Relaxed structures from a DFT study of an adlayer of SiH on Si-terminated PtSi(011) (axes b < a < c)

They can include metastable forms and reference structures, such as a clean host or a free molecule. Learned potentials proposed many of the starting structures, and made any amorphous part.

A slab (HPt48Si49), relaxed in rev-vdW-DF2 with the first 48 atoms held:
98
Lattice="13.2958 0 0 -5.9615 11.8844 0 0 0 25" pbc="T T F"
Si 6.135 1.099 6
Si 12.101 1.52 6
Si 1.321 4.07 6
Si 7.286 4.491 6
Si -3.494 7.041 6
Si 2.472 7.462 6
Si 4.988 10.012 6
Si -2.342 10.433 6
Pt 3.877 0.831 6.859
Pt 8.06 2.352 6.859
Pt -0.938 3.802 6.859
Pt 3.245 5.323 6.859
Pt 7.544 6.773 6.859
Pt -1.569 8.294 6.859
Pt 2.729 9.744 6.859
Pt 6.912 11.265 6.859
Pt 10.164 0.376 7.21
Pt 1.167 1.826 7.21
Pt 5.35 3.347 7.21
Pt 9.648 4.797 7.21
Pt 0.535 6.318 7.21
Pt 4.834 7.768 7.21
Pt -4.279 9.289 7.21
Pt 0.019 10.739 7.21
Si 7.906 0.108 8.069
Si 10.422 2.658 8.069
Si 3.091 3.079 8.069
Si 5.607 5.629 8.069
Si -1.723 6.051 8.069
Si 0.793 8.601 8.069
Si 6.758 9.022 8.069
Si -4.021 11.572 8.069
Si 4.608 0.151 9.099
Si 7.124 2.701 9.099
Si -0.206 3.122 9.099
Si 2.31 5.672 9.099
Si 8.275 6.093 9.099
Si -2.505 8.643 9.099
Si 3.461 9.065 9.099
Si 5.977 11.615 9.099
Pt 0.567 0.984 9.958
Pt 4.866 2.433 9.958
Pt 9.049 3.955 9.958
Pt 0.051 5.405 9.958
Pt 4.234 6.926 9.958
Pt 8.533 8.376 9.958
Pt -0.58 9.897 9.958
Pt 3.719 11.347 9.958
Pt 6.958 0.468 10.276
Pt 11.178 1.964 10.252
Pt 2.142 3.444 10.265
Pt 6.364 4.944 10.26
Pt -2.66 6.417 10.284
Pt 1.541 7.915 10.262
Pt 5.8 9.391 10.284
Pt -3.275 10.889 10.256
Si 2.853 1.301 11.127
Si 8.957 1.629 11.126
Si -1.947 4.261 11.122
Si 4.135 4.609 11.121
Si 6.492 7.245 11.116
Si 1.716 10.208 11.121
Si 7.761 10.599 11.114
Si -0.691 7.591 11.213
Si 9.24 7.544 12.199
Si -0.408 1.212 12.316
Si 5.567 1.641 12.3
Si 8.064 4.171 12.283
Si 0.743 4.618 12.281
Si 3.274 7.165 12.299
Si -1.508 10.135 12.262
Si 4.442 10.545 12.294
Pt -3.803 9.93 12.912
Pt 10.574 0.975 13.036
Pt 1.571 2.427 13.041
Pt 5.751 3.958 13.025
Pt 10.041 5.362 13.012
Pt 0.927 6.933 13.038
Pt 5.239 8.345 13.125
Pt 0.435 11.322 13.071
Pt 3.623 0.451 13.207
Pt 7.862 1.879 13.211
Pt -1.202 3.408 13.211
Pt 3.042 4.874 13.204
Pt 7.27 6.369 13.171
Pt 2.491 9.346 13.2
Pt 6.746 10.791 13.263
Pt -1.813 7.808 13.496
Si 1.34 0.172 14.172
Si 3.848 2.734 14.182
Si 9.802 3.138 14.152
Si -0.898 5.659 14.249
Si 4.989 6.088 14.179
Si 7.569 8.629 14.164
Si 0.218 9.09 14.173
Si 2.732 11.635 14.203
Si -3.486 8.685 15.004
H -3.2 9.501 16.235

A slab (HPt48Si49), relaxed in rev-vdW-DF2 with the first 48 atoms held:
98
Lattice="13.2958 0 0 -5.9615 11.8844 0 0 0 25" pbc="T T F"
Si 6.135 1.099 6
Si 12.101 1.52 6
Si 1.321 4.07 6
Si 7.286 4.491 6
Si -3.494 7.041 6
Si 2.472 7.462 6
Si 4.988 10.012 6
Si -2.342 10.433 6
Pt 3.877 0.831 6.859
Pt 8.06 2.352 6.859
Pt -0.938 3.802 6.859
Pt 3.245 5.323 6.859
Pt 7.544 6.773 6.859
Pt -1.569 8.294 6.859
Pt 2.729 9.744 6.859
Pt 6.912 11.265 6.859
Pt 10.164 0.376 7.21
Pt 1.167 1.826 7.21
Pt 5.35 3.347 7.21
Pt 9.648 4.797 7.21
Pt 0.535 6.318 7.21
Pt 4.834 7.768 7.21
Pt -4.279 9.289 7.21
Pt 0.019 10.739 7.21
Si 7.906 0.108 8.069
Si 10.422 2.658 8.069
Si 3.091 3.079 8.069
Si 5.607 5.629 8.069
Si -1.723 6.051 8.069
Si 0.793 8.601 8.069
Si 6.758 9.022 8.069
Si -4.021 11.572 8.069
Si 4.608 0.151 9.099
Si 7.124 2.701 9.099
Si -0.206 3.122 9.099
Si 2.31 5.672 9.099
Si 8.275 6.093 9.099
Si -2.505 8.643 9.099
Si 3.461 9.065 9.099
Si 5.977 11.615 9.099
Pt 0.567 0.984 9.958
Pt 4.866 2.433 9.958
Pt 9.049 3.955 9.958
Pt 0.051 5.405 9.958
Pt 4.234 6.926 9.958
Pt 8.533 8.376 9.958
Pt -0.58 9.897 9.958
Pt 3.719 11.347 9.958
Pt -2.683 6.44 10.243
Pt 6.952 0.47 10.26
Pt 11.165 1.972 10.276
Pt 2.141 3.443 10.258
Pt 6.357 4.934 10.258
Pt 1.543 7.899 10.291
Pt 5.805 9.388 10.266
Pt -3.266 10.88 10.267
Si 2.855 1.298 11.113
Si -1.943 4.287 11.058
Si 4.126 4.61 11.124
Si 6.502 7.242 11.114
Si -0.685 7.587 11.13
Si 1.693 10.211 11.131
Si 7.799 10.546 11.12
Si 8.924 1.637 11.153
Si -0.429 1.167 12.257
Si 5.556 1.657 12.301
Si 8.019 4.198 12.288
Si 0.702 4.592 12.29
Si 3.19 7.158 12.301
Si 9.19 7.6 12.27
Si -1.563 10.146 12.287
Si 4.353 10.537 12.294
Pt 10.024 5.401 12.919
Pt 1.56 2.397 13.015
Pt 5.188 8.363 13.037
Pt -3.9 9.89 13.049
Pt 0.408 11.369 13.049
Pt 10.501 0.939 13.065
Pt -1.22 3.298 13.106
Pt 5.713 3.958 13.062
Pt 3.59 0.42 13.194
Pt 3.008 4.868 13.204
Pt 7.231 6.378 13.191
Pt 0.859 6.856 13.152
Pt -1.785 7.879 13.212
Pt 2.389 9.307 13.215
Pt 6.677 10.795 13.196
Pt 7.862 1.945 13.298
Si 1.299 0.153 14.149
Si 3.804 2.711 14.162
Si 9.825 3.226 14.155
Si -1.121 5.681 14.157
Si 4.946 6.122 14.162
Si 7.476 8.655 14.165
Si 0.129 9.112 14.199
Si 2.662 11.609 14.168
Si -1.73 3.902 15.556
H -0.942 3.137 16.588

A slab (HPt48Si49), relaxed in rev-vdW-DF2 with the first 48 atoms held:
98
Lattice="13.2958 0 0 -5.9615 11.8844 0 0 0 25" pbc="T T F"
Si 6.135 1.099 6
Si 12.101 1.52 6
Si 1.321 4.07 6
Si 7.286 4.491 6
Si -3.494 7.041 6
Si 2.472 7.462 6
Si 4.988 10.012 6
Si -2.342 10.433 6
Pt 3.877 0.831 6.859
Pt 8.06 2.352 6.859
Pt -0.938 3.802 6.859
Pt 3.245 5.323 6.859
Pt 7.544 6.773 6.859
Pt -1.569 8.294 6.859
Pt 2.729 9.744 6.859
Pt 6.912 11.265 6.859
Pt 10.164 0.376 7.21
Pt 1.167 1.826 7.21
Pt 5.35 3.347 7.21
Pt 9.648 4.797 7.21
Pt 0.535 6.318 7.21
Pt 4.834 7.768 7.21
Pt -4.279 9.289 7.21
Pt 0.019 10.739 7.21
Si 7.906 0.108 8.069
Si 10.422 2.658 8.069
Si 3.091 3.079 8.069
Si 5.607 5.629 8.069
Si -1.723 6.051 8.069
Si 0.793 8.601 8.069
Si 6.758 9.022 8.069
Si -4.021 11.572 8.069
Si 4.608 0.151 9.099
Si 7.124 2.701 9.099
Si -0.206 3.122 9.099
Si 2.31 5.672 9.099
Si 8.275 6.093 9.099
Si -2.505 8.643 9.099
Si 3.461 9.065 9.099
Si 5.977 11.615 9.099
Pt 0.567 0.984 9.958
Pt 4.866 2.433 9.958
Pt 9.049 3.955 9.958
Pt 0.051 5.405 9.958
Pt 4.234 6.926 9.958
Pt 8.533 8.376 9.958
Pt -0.58 9.897 9.958
Pt 3.719 11.347 9.958
Pt 11.172 1.975 10.245
Pt 1.542 7.906 10.246
Pt 6.955 0.484 10.298
Pt 2.149 3.442 10.275
Pt 6.366 4.935 10.255
Pt -2.673 6.42 10.261
Pt 5.815 9.371 10.315
Pt -3.28 10.887 10.261
Si 2.868 1.293 11.125
Si 8.943 1.659 11.133
Si -1.958 4.273 11.12
Si 4.15 4.595 11.135
Si 6.546 7.231 11.127
Si -0.683 7.583 11.121
Si 1.674 10.209 11.121
Si 7.786 10.553 11.225
Si 4.425 10.559 12.125
Si -0.369 1.19 12.299
Si 5.615 1.613 12.311
Si 8.081 4.192 12.315
Si 0.763 4.592 12.295
Si 3.279 7.128 12.283
Si 9.218 7.599 12.289
Si -1.527 10.144 12.309
Pt 10.611 0.977 12.966
Pt 5.781 3.929 13.036
Pt 10.059 5.409 13.036
Pt 0.943 6.903 13.005
Pt -3.888 9.914 13.043
Pt 1.597 2.402 13.059
Pt 0.474 11.306 13.135
Pt 3.648 0.425 13.204
Pt -1.188 3.39 13.184
Pt 3.066 4.844 13.224
Pt 7.254 6.4 13.218
Pt -1.762 7.849 13.21
Pt 5.186 8.413 13.168
Pt 2.473 9.308 13.166
Pt 7.935 1.886 13.278
Pt 6.667 10.815 13.482
Si 9.851 3.157 14.147
Si 1.354 0.179 14.183
Si 3.883 2.71 14.209
Si -0.96 5.686 14.172
Si 4.991 6.092 14.175
Si 0.205 9.048 14.158
Si 2.837 11.591 14.172
Si 7.662 8.621 14.336
Si 4.696 10.191 14.89
H 4.778 9.727 16.319

A slab (H4Pt48Si52), relaxed in rev-vdW-DF2 with the first 48 atoms held:
104
Lattice="13.2958 0 0 -5.9615 11.8844 0 0 0 25" pbc="T T F"
Si 6.135 1.099 6
Si 12.101 1.52 6
Si 1.321 4.07 6
Si 7.286 4.491 6
Si -3.494 7.041 6
Si 2.472 7.462 6
Si 4.988 10.012 6
Si -2.342 10.433 6
Pt 3.877 0.831 6.859
Pt 8.06 2.352 6.859
Pt -0.938 3.802 6.859
Pt 3.245 5.323 6.859
Pt 7.544 6.773 6.859
Pt -1.569 8.294 6.859
Pt 2.729 9.744 6.859
Pt 6.912 11.265 6.859
Pt 10.164 0.376 7.21
Pt 1.167 1.826 7.21
Pt 5.35 3.347 7.21
Pt 9.648 4.797 7.21
Pt 0.535 6.318 7.21
Pt 4.834 7.768 7.21
Pt -4.279 9.289 7.21
Pt 0.019 10.739 7.21
Si 7.906 0.108 8.069
Si 10.422 2.658 8.069
Si 3.091 3.079 8.069
Si 5.607 5.629 8.069
Si -1.723 6.051 8.069
Si 0.793 8.601 8.069
Si 6.758 9.022 8.069
Si -4.021 11.572 8.069
Si 4.608 0.151 9.099
Si 7.124 2.701 9.099
Si -0.206 3.122 9.099
Si 2.31 5.672 9.099
Si 8.275 6.093 9.099
Si -2.505 8.643 9.099
Si 3.461 9.065 9.099
Si 5.977 11.615 9.099
Pt 0.567 0.984 9.958
Pt 4.866 2.433 9.958
Pt 9.049 3.955 9.958
Pt 0.051 5.405 9.958
Pt 4.234 6.926 9.958
Pt 8.533 8.376 9.958
Pt -0.58 9.897 9.958
Pt 3.719 11.347 9.958
Pt 1.552 7.933 10.241
Pt -3.268 10.883 10.248
Pt 6.954 0.473 10.27
Pt 11.171 1.963 10.256
Pt 2.136 3.44 10.259
Pt 6.35 4.943 10.275
Pt -2.679 6.416 10.27
Pt 5.804 9.377 10.302
Si 2.849 1.298 11.123
Si 8.942 1.642 11.122
Si -1.972 4.263 11.108
Si 6.542 7.232 11.12
Si -0.729 7.642 11.12
Si 7.804 10.547 11.131
Si 4.123 4.593 11.186
Si 1.733 10.218 11.154
Si 3.225 7.115 12.186
Si -0.419 1.227 12.293
Si 5.532 1.666 12.287
Si 8.052 4.193 12.278
Si 0.748 4.606 12.281
Si 9.208 7.592 12.297
Si -1.583 10.135 12.313
Si 4.382 10.6 12.269
Pt 0.877 6.972 12.861
Pt 10.55 0.997 13.036
Pt 1.561 2.44 13.035
Pt 5.149 8.4 13.03
Pt -3.917 9.913 13.036
Pt 0.413 11.351 13.041
Pt 5.731 3.963 13.068
Pt 10.022 5.378 13.068
Pt 3.59 0.442 13.206
Pt 7.833 1.911 13.203
Pt -1.236 3.398 13.193
Pt 7.271 6.385 13.212
Pt 6.688 10.823 13.208
Pt -1.847 7.859 13.309
Pt 3.014 4.923 13.388
Pt 2.489 9.34 13.378
Si -0.95 5.692 14.064
Si 0.229 9.183 14.135
Si 1.305 0.191 14.176
Si 3.847 2.724 14.208
Si 9.772 3.151 14.163
Si 7.475 8.673 14.175
Si 2.702 11.693 14.203
Si 5.086 6.116 14.265
Si 3.701 8.061 15.145
Si 2.51 6.022 15.543
Si -1.03 8.138 15.702
Si 0.165 6.139 16.07
H 4.289 8.791 16.317
H 3.194 5.368 16.719
H -1.861 8.813 16.748
H -0.252 5.421 17.324

A slab (H4Pt48Si52), relaxed in rev-vdW-DF2 with the first 48 atoms held:
104
Lattice="13.2958 0 0 -5.9615 11.8844 0 0 0 25" pbc="T T F"
Si 6.135 1.099 6
Si 12.101 1.52 6
Si 1.321 4.07 6
Si 7.286 4.491 6
Si -3.494 7.041 6
Si 2.472 7.462 6
Si 4.988 10.012 6
Si -2.342 10.433 6
Pt 3.877 0.831 6.859
Pt 8.06 2.352 6.859
Pt -0.938 3.802 6.859
Pt 3.245 5.323 6.859
Pt 7.544 6.773 6.859
Pt -1.569 8.294 6.859
Pt 2.729 9.744 6.859
Pt 6.912 11.265 6.859
Pt 10.164 0.376 7.21
Pt 1.167 1.826 7.21
Pt 5.35 3.347 7.21
Pt 9.648 4.797 7.21
Pt 0.535 6.318 7.21
Pt 4.834 7.768 7.21
Pt -4.279 9.289 7.21
Pt 0.019 10.739 7.21
Si 7.906 0.108 8.069
Si 10.422 2.658 8.069
Si 3.091 3.079 8.069
Si 5.607 5.629 8.069
Si -1.723 6.051 8.069
Si 0.793 8.601 8.069
Si 6.758 9.022 8.069
Si -4.021 11.572 8.069
Si 4.608 0.151 9.099
Si 7.124 2.701 9.099
Si -0.206 3.122 9.099
Si 2.31 5.672 9.099
Si 8.275 6.093 9.099
Si -2.505 8.643 9.099
Si 3.461 9.065 9.099
Si 5.977 11.615 9.099
Pt 0.567 0.984 9.958
Pt 4.866 2.433 9.958
Pt 9.049 3.955 9.958
Pt 0.051 5.405 9.958
Pt 4.234 6.926 9.958
Pt 8.533 8.376 9.958
Pt -0.58 9.897 9.958
Pt 3.719 11.347 9.958
Pt 11.174 1.963 10.244
Pt 2.14 3.435 10.247
Pt 6.953 0.47 10.272
Pt 6.366 4.947 10.26
Pt -2.688 6.409 10.257
Pt 1.541 7.897 10.328
Pt 5.799 9.385 10.267
Pt -3.274 10.874 10.311
Si 2.846 1.303 11.139
Si 8.944 1.645 11.118
Si -1.963 4.262 11.095
Si 4.133 4.607 11.113
Si 6.515 7.242 11.112
Si -0.72 7.614 11.103
Si 1.716 10.216 11.119
Si 7.773 10.581 11.107
Si -0.413 1.25 12.277
Si 5.537 1.678 12.301
Si 8.055 4.186 12.285
Si 0.746 4.65 12.267
Si 3.293 7.179 12.263
Si 9.211 7.621 12.276
Si -1.55 10.149 12.292
Si 4.423 10.608 12.269
Pt 10.567 1.029 13.02
Pt 1.555 2.468 13.034
Pt 5.753 3.994 13.031
Pt 10.008 5.38 13.024
Pt 0.415 11.353 13.049
Pt 1.04 6.968 13.13
Pt 5.206 8.394 13.071
Pt -3.812 9.952 13.091
Pt 3.608 0.481 13.232
Pt 7.833 1.899 13.198
Pt -1.225 3.427 13.206
Pt 3.055 4.889 13.198
Pt 7.271 6.402 13.209
Pt 2.518 9.405 13.21
Pt 6.701 10.841 13.198
Pt -1.764 7.782 13.301
Si -0.986 5.636 14.141
Si 0.225 9.16 14.115
Si 1.274 0.24 14.163
Si 3.843 2.762 14.19
Si 9.765 3.139 14.168
Si 4.995 6.125 14.192
Si 7.385 8.678 14.161
Si 2.727 11.674 14.176
Si -4.098 9.288 15.443
Si 0.701 6.456 15.497
Si -2.373 7.771 15.741
H 1.661 5.605 16.266
Si -0.227 8.477 16.308
H -4.381 10.381 16.432
H -2.787 6.529 16.477
H 0.267 9.082 17.588

A slab (H4Pt48Si52), relaxed in rev-vdW-DF2 with the first 48 atoms held:
104
Lattice="13.2958 0 0 -5.9615 11.8844 0 0 0 25" pbc="T T F"
Si 6.135 1.099 6
Si 12.101 1.52 6
Si 1.321 4.07 6
Si 7.286 4.491 6
Si -3.494 7.041 6
Si 2.472 7.462 6
Si 4.988 10.012 6
Si -2.342 10.433 6
Pt 3.877 0.831 6.859
Pt 8.06 2.352 6.859
Pt -0.938 3.802 6.859
Pt 3.245 5.323 6.859
Pt 7.544 6.773 6.859
Pt -1.569 8.294 6.859
Pt 2.729 9.744 6.859
Pt 6.912 11.265 6.859
Pt 10.164 0.376 7.21
Pt 1.167 1.826 7.21
Pt 5.35 3.347 7.21
Pt 9.648 4.797 7.21
Pt 0.535 6.318 7.21
Pt 4.834 7.768 7.21
Pt -4.279 9.289 7.21
Pt 0.019 10.739 7.21
Si 7.906 0.108 8.069
Si 10.422 2.658 8.069
Si 3.091 3.079 8.069
Si 5.607 5.629 8.069
Si -1.723 6.051 8.069
Si 0.793 8.601 8.069
Si 6.758 9.022 8.069
Si -4.021 11.572 8.069
Si 4.608 0.151 9.099
Si 7.124 2.701 9.099
Si -0.206 3.122 9.099
Si 2.31 5.672 9.099
Si 8.275 6.093 9.099
Si -2.505 8.643 9.099
Si 3.461 9.065 9.099
Si 5.977 11.615 9.099
Pt 0.567 0.984 9.958
Pt 4.866 2.433 9.958
Pt 9.049 3.955 9.958
Pt 0.051 5.405 9.958
Pt 4.234 6.926 9.958
Pt 8.533 8.376 9.958
Pt -0.58 9.897 9.958
Pt 3.719 11.347 9.958
Pt 1.563 7.935 10.238
Pt 6.963 0.466 10.27
Pt 11.174 1.971 10.265
Pt 2.137 3.438 10.26
Pt 6.364 4.946 10.275
Pt -2.683 6.414 10.264
Pt 5.803 9.388 10.253
Pt -3.274 10.881 10.251
Si 2.853 1.295 11.124
Si 8.941 1.642 11.124
Si -1.984 4.271 11.128
Si 4.127 4.606 11.139
Si 6.529 7.247 11.12
Si -0.704 7.617 11.089
Si 7.789 10.559 11.118
Si 1.714 10.205 11.191
Si -0.473 1.214 12.288
Si 5.543 1.673 12.268
Si 8.069 4.213 12.295
Si 0.708 4.574 12.269
Si 3.257 7.11 12.274
Si 9.219 7.601 12.283
Si -1.591 10.178 12.264
Si 4.337 10.535 12.318
Pt 0.911 6.894 12.839
Pt 10.508 0.973 13.037
Pt 1.502 2.384 12.997
Pt 5.213 8.361 13.003
Pt -3.904 9.918 13.022
Pt 0.398 11.364 13.037
Pt 5.748 3.979 13.081
Pt 10.029 5.412 13.095
Pt 3.587 0.461 13.219
Pt 7.838 1.935 13.208
Pt -1.261 3.409 13.223
Pt 7.29 6.407 13.223
Pt -1.78 7.893 13.195
Pt 6.664 10.805 13.192
Pt 2.996 4.789 13.296
Pt 2.398 9.268 13.37
Si 1.283 0.173 14.148
Si -0.977 5.758 14.104
Si 5.023 6.133 14.149
Si 3.954 2.683 14.225
Si 9.771 3.16 14.206
Si 7.501 8.681 14.154
Si 0.022 9.198 14.248
Si 2.636 11.641 14.168
Si 1.919 7.976 15.555
Si 2.342 4.665 15.71
Si 0.457 6.064 15.941
Si 3.78 6.481 16.086
H 2.398 3.382 16.49
H 1.878 8.915 16.735
H -0.17 6.062 17.312
H 4.446 6.907 17.367

A slab (H4Pt48Si52), relaxed in rev-vdW-DF2 with the first 48 atoms held:
104
Lattice="13.2958 0 0 -5.9615 11.8844 0 0 0 25" pbc="T T F"
Si 6.135 1.099 6
Si 12.101 1.52 6
Si 1.321 4.07 6
Si 7.286 4.491 6
Si -3.494 7.041 6
Si 2.472 7.462 6
Si 4.988 10.012 6
Si -2.342 10.433 6
Pt 3.877 0.831 6.859
Pt 8.06 2.352 6.859
Pt -0.938 3.802 6.859
Pt 3.245 5.323 6.859
Pt 7.544 6.773 6.859
Pt -1.569 8.294 6.859
Pt 2.729 9.744 6.859
Pt 6.912 11.265 6.859
Pt 10.164 0.376 7.21
Pt 1.167 1.826 7.21
Pt 5.35 3.347 7.21
Pt 9.648 4.797 7.21
Pt 0.535 6.318 7.21
Pt 4.834 7.768 7.21
Pt -4.279 9.289 7.21
Pt 0.019 10.739 7.21
Si 7.906 0.108 8.069
Si 10.422 2.658 8.069
Si 3.091 3.079 8.069
Si 5.607 5.629 8.069
Si -1.723 6.051 8.069
Si 0.793 8.601 8.069
Si 6.758 9.022 8.069
Si -4.021 11.572 8.069
Si 4.608 0.151 9.099
Si 7.124 2.701 9.099
Si -0.206 3.122 9.099
Si 2.31 5.672 9.099
Si 8.275 6.093 9.099
Si -2.505 8.643 9.099
Si 3.461 9.065 9.099
Si 5.977 11.615 9.099
Pt 0.567 0.984 9.958
Pt 4.866 2.433 9.958
Pt 9.049 3.955 9.958
Pt 0.051 5.405 9.958
Pt 4.234 6.926 9.958
Pt 8.533 8.376 9.958
Pt -0.58 9.897 9.958
Pt 3.719 11.347 9.958
Pt 6.956 0.486 10.295
Pt 11.164 1.969 10.283
Pt 2.129 3.439 10.278
Pt 6.359 4.947 10.258
Pt -2.678 6.401 10.288
Pt 1.549 7.886 10.295
Pt 5.809 9.379 10.263
Pt -3.268 10.883 10.25
Si 2.824 1.297 11.123
Si -1.959 4.26 11.139
Si 4.099 4.641 11.108
Si 6.524 7.239 11.129
Si -0.709 7.609 11.068
Si 1.741 10.215 11.085
Si 7.795 10.557 11.12
Si 8.926 1.663 11.238
Si 5.571 1.602 12.205
Si -0.421 1.235 12.31
Si 8.132 4.194 12.268
Si 0.744 4.571 12.285
Si 3.317 7.105 12.272
Si 9.201 7.601 12.28
Si -1.586 10.145 12.273
Si 4.405 10.565 12.275
Pt 5.84 3.979 12.904
Pt 1.006 6.877 13.012
Pt 5.254 8.361 13.02
Pt -3.894 9.913 13.022
Pt 0.44 11.303 12.998
Pt 10.522 0.962 13.089
Pt 1.555 2.401 13.11
Pt 10.029 5.401 13.127
Pt 3.602 0.437 13.192
Pt 7.29 6.4 13.22
Pt -1.782 7.843 13.157
Pt 2.526 9.279 13.171
Pt 6.699 10.828 13.207
Pt -1.206 3.426 13.262
Pt 3.093 4.826 13.26
Pt 7.811 1.914 13.589
Si 0.142 9.105 14.043
Si 1.305 0.155 14.194
Si 3.9 2.686 14.183
Si 9.827 3.166 14.198
Si -1.046 5.749 14.227
Si 5.025 6.097 14.209
Si 7.51 8.688 14.2
Si 2.66 11.633 14.248
Si 6.121 2.822 15.037
Si 0.855 6.406 15.421
Si 2.841 9.709 15.587
H 1.685 5.352 16.082
H 6.378 3.681 16.246
Si 0.845 8.642 16.23
H 4.135 9.468 16.298
H 0.119 8.935 17.512

A slab (H8Pt48Si56), relaxed in rev-vdW-DF2 with the first 48 atoms held:
112
Lattice="13.2958 0 0 -5.9615 11.8844 0 0 0 25" pbc="T T F"
Si 6.135 1.099 6
Si 12.101 1.52 6
Si 1.321 4.07 6
Si 7.286 4.491 6
Si -3.494 7.041 6
Si 2.472 7.462 6
Si 4.988 10.012 6
Si -2.342 10.433 6
Pt 3.877 0.831 6.859
Pt 8.06 2.352 6.859
Pt -0.938 3.802 6.859
Pt 3.245 5.323 6.859
Pt 7.544 6.773 6.859
Pt -1.569 8.294 6.859
Pt 2.729 9.744 6.859
Pt 6.912 11.265 6.859
Pt 10.164 0.376 7.21
Pt 1.167 1.826 7.21
Pt 5.35 3.347 7.21
Pt 9.648 4.797 7.21
Pt 0.535 6.318 7.21
Pt 4.834 7.768 7.21
Pt -4.279 9.289 7.21
Pt 0.019 10.739 7.21
Si 7.906 0.108 8.069
Si 10.422 2.658 8.069
Si 3.091 3.079 8.069
Si 5.607 5.629 8.069
Si -1.723 6.051 8.069
Si 0.793 8.601 8.069
Si 6.758 9.022 8.069
Si -4.021 11.572 8.069
Si 4.608 0.151 9.099
Si 7.124 2.701 9.099
Si -0.206 3.122 9.099
Si 2.31 5.672 9.099
Si 8.275 6.093 9.099
Si -2.505 8.643 9.099
Si 3.461 9.065 9.099
Si 5.977 11.615 9.099
Pt 0.567 0.984 9.958
Pt 4.866 2.433 9.958
Pt 9.049 3.955 9.958
Pt 0.051 5.405 9.958
Pt 4.234 6.926 9.958
Pt 8.533 8.376 9.958
Pt -0.58 9.897 9.958
Pt 3.719 11.347 9.958
Pt 6.94 0.438 10.242
Pt 1.563 7.929 10.246
Pt 11.223 1.981 10.281
Pt 2.126 3.434 10.273
Pt 6.333 4.94 10.308
Pt -2.68 6.399 10.311
Pt 5.781 9.374 10.294
Pt -3.278 10.879 10.313
Si 8.976 1.632 10.994
Si -1.945 4.273 11.149
Si 6.534 7.238 11.091
Si -0.701 7.622 11.1
Si 7.768 10.579 11.116
Si 2.818 1.298 11.155
Si 4.079 4.632 11.168
Si 1.741 10.199 11.197
Si 5.466 1.657 12.218
Si 8.099 4.203 12.236
Si 3.242 7.135 12.212
Si -0.42 1.29 12.293
Si 0.782 4.632 12.29
Si 9.227 7.627 12.28
Si -1.582 10.108 12.29
Si 4.342 10.656 12.275
Pt 7.753 1.858 12.936
Pt 0.947 7.011 12.902
Pt 10.534 1.059 13.043
Pt 0.353 11.291 13.012
Pt 1.557 2.453 13.091
Pt 5.832 4.011 13.055
Pt 9.973 5.329 13.15
Pt 5.084 8.44 13.092
Pt -3.829 9.988 13.09
Pt 7.298 6.46 13.196
Pt 6.642 10.881 13.175
Pt 3.614 0.503 13.275
Pt -1.192 3.487 13.278
Pt -1.815 7.75 13.309
Pt 3.071 4.925 13.447
Pt 2.483 9.5 13.54
Si 7.349 8.73 14.108
Si 1.237 0.234 14.193
Si 3.907 2.736 14.233
Si 9.736 3.079 14.193
Si -0.804 5.717 14.174
Si 0.186 9.123 14.189
Si 5.101 6.142 14.252
Si 2.673 11.883 14.297
Si 3.684 8.207 15.197
Si 5.975 3.139 15.375
Si -4.164 9.303 15.434
Si 2.713 6.056 15.603
Si 8.118 2 15.665
Si -2.489 7.731 15.71
Si 0.408 6.198 16.163
H 5.798 4.255 16.379
H -2.934 6.493 16.434
Si -0.365 8.434 16.361
H 4.387 8.844 16.362
H -4.433 10.373 16.453
H 3.43 5.473 16.793
H 8.398 1.958 17.151
H 0.031 5.43 17.404
H -0.009 9.18 17.615
